Relaxed structures: Pm-3m YbIn(100) on R-3m NaN3(01-12)

4 cells of YbIn(100) on 3 of NaN3(01-12), with [011] along [01-1-1]; the film is strained by +3.6% and +0.7% in the plane and −2.6% along its normal. The learned potential PET-MAD placed the film on the substrate, for up to three pairs of terminations. DFT then relaxed up to 6 Å on each side of the interface, with the rest of the substrate held and the rest of the film rigid, and the same atoms of each slab alone.

The interface (16 In, 63 N, 21 Na and 16 Yb atoms), relaxed in r2SCAN+rVV10:
116
Lattice="0 5.4821 0 -10.6544 0 0 0 0 48" pbc="T T F"
N -8.893 2.361 7.249
N -5.342 2.361 7.249
N -1.79 2.361 7.249
N -8.888 1.232 7.542
N -5.337 1.232 7.542
N -1.785 1.232 7.542
Na -7.113 3.949 7.584
Na -3.562 3.949 7.584
Na -0.01 3.949 7.584
N -8.884 0.092 7.837
N -5.333 0.092 7.837
N -1.782 0.092 7.837
N -7.114 3.57 10.024
N -3.562 3.57 10.024
N -0.011 3.57 10.024
N -7.107 2.465 10.408
N -3.556 2.465 10.408
N -0.004 2.465 10.408
Na -8.883 5.209 10.36
Na -5.331 5.209 10.36
Na -1.78 5.209 10.36
N -10.652 1.359 10.796
N -7.1 1.359 10.796
N -3.549 1.359 10.796
N -8.879 4.715 12.8
N -5.327 4.715 12.8
N -1.776 4.715 12.8
Na -7.103 0.881 13.241
Na -3.551 0.881 13.241
Na 0 0.881 13.241
N -8.879 3.622 13.241
N -5.327 3.622 13.241
N -1.776 3.622 13.241
N -8.879 2.528 13.682
N -5.327 2.528 13.682
N -1.776 2.528 13.682
N -7.103 0.383 15.653
N -3.551 0.383 15.653
N 0 0.383 15.653
Na -8.879 2.031 16.094
Na -5.327 2.031 16.094
Na -1.776 2.031 16.094
N -7.103 4.772 16.094
N -3.551 4.772 16.094
N 0 4.772 16.094
N -7.103 3.679 16.535
N -3.551 3.679 16.535
N 0 3.679 16.535
N -8.879 1.534 18.505
N -5.327 1.534 18.505
N -1.776 1.534 18.505
N -8.879 0.44 18.946
N -5.327 0.44 18.946
N -1.776 0.44 18.946
Na -7.103 3.181 18.946
Na -3.551 3.181 18.946
Na 0 3.181 18.946
N -8.879 4.829 19.387
N -5.327 4.829 19.387
N -1.776 4.829 19.387
N -10.613 2.766 21.431
N -7.156 2.841 21.369
N -3.564 2.574 21.454
N -7.053 1.701 21.629
Na -8.883 4.494 21.724
N -0.056 1.654 21.79
N -6.952 0.566 21.9
N -3.549 1.504 21.932
Na -1.813 4.261 21.878
Na -5.315 4.25 22.061
N -0.147 0.542 22.151
N -3.536 0.433 22.414
N -8.648 4.563 24.128
Na -7.012 0.92 24.267
N -8.827 3.437 24.394
Na -0.075 0.425 24.595
N -9.028 2.309 24.694
Na -3.489 0.279 24.861
N -5.498 2.954 24.991
N -1.725 2.967 25.169
N -5.292 4.134 25.527
N -5.341 1.848 25.708
N -1.603 1.837 25.936
N -1.543 4.137 25.851
Yb -10.32 2.939 26.771
Yb -3.598 2.987 26.84
Yb -6.013 0.179 27.03
Yb -1.462 0.219 27.402
In -9.144 0.158 28.508
In -6.689 2.925 28.777
In -3.893 0.16 29.204
In -1.479 2.948 29.325
Yb -9.275 2.913 30.643
Yb -6.726 0.175 30.703
Yb -4.142 2.908 30.819
Yb -1.184 0.191 30.857
In -9.328 0.177 32.578
In -4.001 0.177 32.578
In -6.664 2.918 32.578
In -1.337 2.918 32.578
Yb -6.664 0.177 34.399
Yb -1.337 0.177 34.399
Yb -9.328 2.918 34.399
Yb -4.001 2.918 34.399
In -9.328 0.176 36.349
In -4 0.176 36.349
In -6.664 2.917 36.349
In -1.337 2.917 36.349
Yb -6.662 0.175 38.19
Yb -1.335 0.175 38.19
Yb -9.326 2.916 38.19
Yb -3.999 2.916 38.19
In -9.327 0.174 39.988
In -4 0.174 39.988
In -6.663 2.915 39.988
In -1.336 2.915 39.988

The strained slab of Pm-3m YbIn(100) alone (16 In and 16 Yb atoms), relaxed in r2SCAN+rVV10:
32
Lattice="0 5.4821 0 -10.6544 0 0 0 0 26.88" pbc="T T F"
Yb -6.72 0.053 7.119
Yb -1.392 0.053 7.119
Yb -9.383 2.794 7.119
Yb -4.056 2.794 7.119
In -9.383 0.053 8.838
In -4.056 0.053 8.838
In -6.72 2.794 8.838
In -1.392 2.794 8.838
Yb -6.719 0.053 10.748
Yb -1.392 0.053 10.748
Yb -9.383 2.794 10.748
Yb -4.056 2.794 10.748
In -9.383 0.053 12.567
In -4.056 0.053 12.567
In -6.719 2.794 12.567
In -1.392 2.794 12.567
Yb -6.719 0.053 14.388
Yb -1.392 0.053 14.388
Yb -9.383 2.794 14.388
Yb -4.056 2.794 14.388
In -9.382 0.052 16.337
In -4.055 0.052 16.337
In -6.719 2.793 16.337
In -1.392 2.793 16.337
Yb -6.717 0.051 18.178
Yb -1.39 0.051 18.178
Yb -9.381 2.792 18.178
Yb -4.054 2.792 18.178
In -9.382 0.05 19.977
In -4.055 0.05 19.977
In -6.718 2.791 19.977
In -1.391 2.791 19.977

The interface (16 In, 63 N, 21 Na and 16 Yb atoms), relaxed in r2SCAN+rVV10:
116
Lattice="0 5.4821 0 -10.6544 0 0 0 0 48" pbc="T T F"
N -8.893 2.361 7.189
N -5.342 2.361 7.189
N -1.79 2.361 7.189
N -8.888 1.232 7.481
N -5.337 1.232 7.481
N -1.785 1.232 7.481
Na -7.113 3.949 7.524
Na -3.562 3.949 7.524
Na -0.01 3.949 7.524
N -8.884 0.092 7.777
N -5.333 0.092 7.777
N -1.782 0.092 7.777
N -7.114 3.57 9.964
N -3.562 3.57 9.964
N -0.011 3.57 9.964
N -7.107 2.465 10.348
N -3.556 2.465 10.348
N -0.004 2.465 10.348
Na -8.883 5.209 10.299
Na -5.331 5.209 10.299
Na -1.78 5.209 10.299
N -10.652 1.359 10.735
N -7.1 1.359 10.735
N -3.549 1.359 10.735
N -8.879 4.715 12.74
N -5.327 4.715 12.74
N -1.776 4.715 12.74
Na -7.103 0.881 13.181
Na -3.551 0.881 13.181
Na 0 0.881 13.181
N -8.879 3.622 13.181
N -5.327 3.622 13.181
N -1.776 3.622 13.181
N -8.879 2.528 13.622
N -5.327 2.528 13.622
N -1.776 2.528 13.622
N -7.103 0.383 15.593
N -3.551 0.383 15.593
N 0 0.383 15.593
Na -8.879 2.031 16.034
Na -5.327 2.031 16.034
Na -1.776 2.031 16.034
N -7.103 4.772 16.034
N -3.551 4.772 16.034
N 0 4.772 16.034
N -7.103 3.679 16.475
N -3.551 3.679 16.475
N 0 3.679 16.475
N -8.879 1.534 18.445
N -5.327 1.534 18.445
N -1.776 1.534 18.445
N -8.879 0.44 18.886
N -5.327 0.44 18.886
N -1.776 0.44 18.886
Na -7.103 3.181 18.886
Na -3.551 3.181 18.886
Na 0 3.181 18.886
N -8.879 4.829 19.327
N -5.327 4.829 19.327
N -1.776 4.829 19.327
N -10.653 2.751 21.328
N -7.095 2.764 21.392
N -3.556 2.764 21.392
N -7.121 1.643 21.741
N -3.529 1.643 21.741
Na -1.754 4.398 21.749
N -10.652 1.665 21.774
Na -8.896 4.398 21.751
Na -5.325 4.411 21.78
N -7.146 0.525 22.095
N -3.504 0.526 22.095
N -10.652 0.581 22.224
N -8.93 4.058 24.228
N -1.718 4.058 24.227
N -5.322 4.066 24.322
N -5.323 2.887 24.388
N -5.324 1.73 24.472
Na -7.091 0.152 24.582
Na -3.557 0.154 24.584
N -8.838 2.949 24.589
N -1.81 2.95 24.59
Na -10.649 0.283 24.694
N -8.75 1.843 24.992
N -1.893 1.844 24.992
In -8.041 1.967 27.522
In -2.571 1.964 27.521
In -5.322 4.252 27.515
In -10.646 4.197 27.692
Yb -5.309 1.588 29.196
Yb -10.636 1.538 29.331
Yb -7.952 4.59 29.256
Yb -2.686 4.588 29.254
In -7.958 1.778 31.126
In -2.665 1.777 31.127
In -10.644 4.336 31.073
In -5.316 4.372 31.076
Yb -10.641 1.701 32.968
Yb -5.314 1.701 32.968
Yb -7.977 4.442 32.968
Yb -2.65 4.442 32.968
In -7.977 1.701 34.789
In -2.65 1.701 34.789
In -10.641 4.442 34.789
In -5.314 4.442 34.789
Yb -10.643 1.699 36.693
Yb -5.316 1.699 36.693
Yb -7.979 4.441 36.693
Yb -2.652 4.441 36.693
In -7.98 1.702 38.652
In -2.653 1.702 38.652
In -10.643 4.443 38.652
In -5.316 4.443 38.652
Yb -10.643 1.702 40.458
Yb -5.316 1.702 40.458
Yb -7.98 4.444 40.458
Yb -2.652 4.444 40.458

The strained slab of Pm-3m YbIn(100) alone (16 In and 16 Yb atoms), relaxed in r2SCAN+rVV10:
32
Lattice="0 5.4821 0 -10.6544 0 0 0 0 26.88" pbc="T T F"
In -7.974 2.011 7.049
In -2.647 2.011 7.049
In -10.637 4.276 7.049
In -5.31 4.276 7.049
Yb -10.638 1.626 8.746
Yb -5.31 1.626 8.746
Yb -7.974 4.66 8.746
Yb -2.646 4.66 8.746
In -7.974 1.885 10.576
In -2.647 1.885 10.576
In -10.637 4.402 10.576
In -5.31 4.402 10.576
Yb -10.637 1.774 12.473
Yb -5.31 1.774 12.473
Yb -7.974 4.515 12.473
Yb -2.647 4.515 12.473
In -7.974 1.774 14.294
In -2.647 1.774 14.294
In -10.637 4.515 14.294
In -5.31 4.515 14.294
Yb -10.64 1.772 16.198
Yb -5.312 1.772 16.198
Yb -7.976 4.513 16.198
Yb -2.649 4.513 16.198
In -7.976 1.775 18.158
In -2.649 1.775 18.158
In -10.64 4.516 18.158
In -5.313 4.516 18.158
Yb -10.64 1.775 19.964
Yb -5.313 1.775 19.964
Yb -7.976 4.516 19.964
Yb -2.649 4.516 19.964
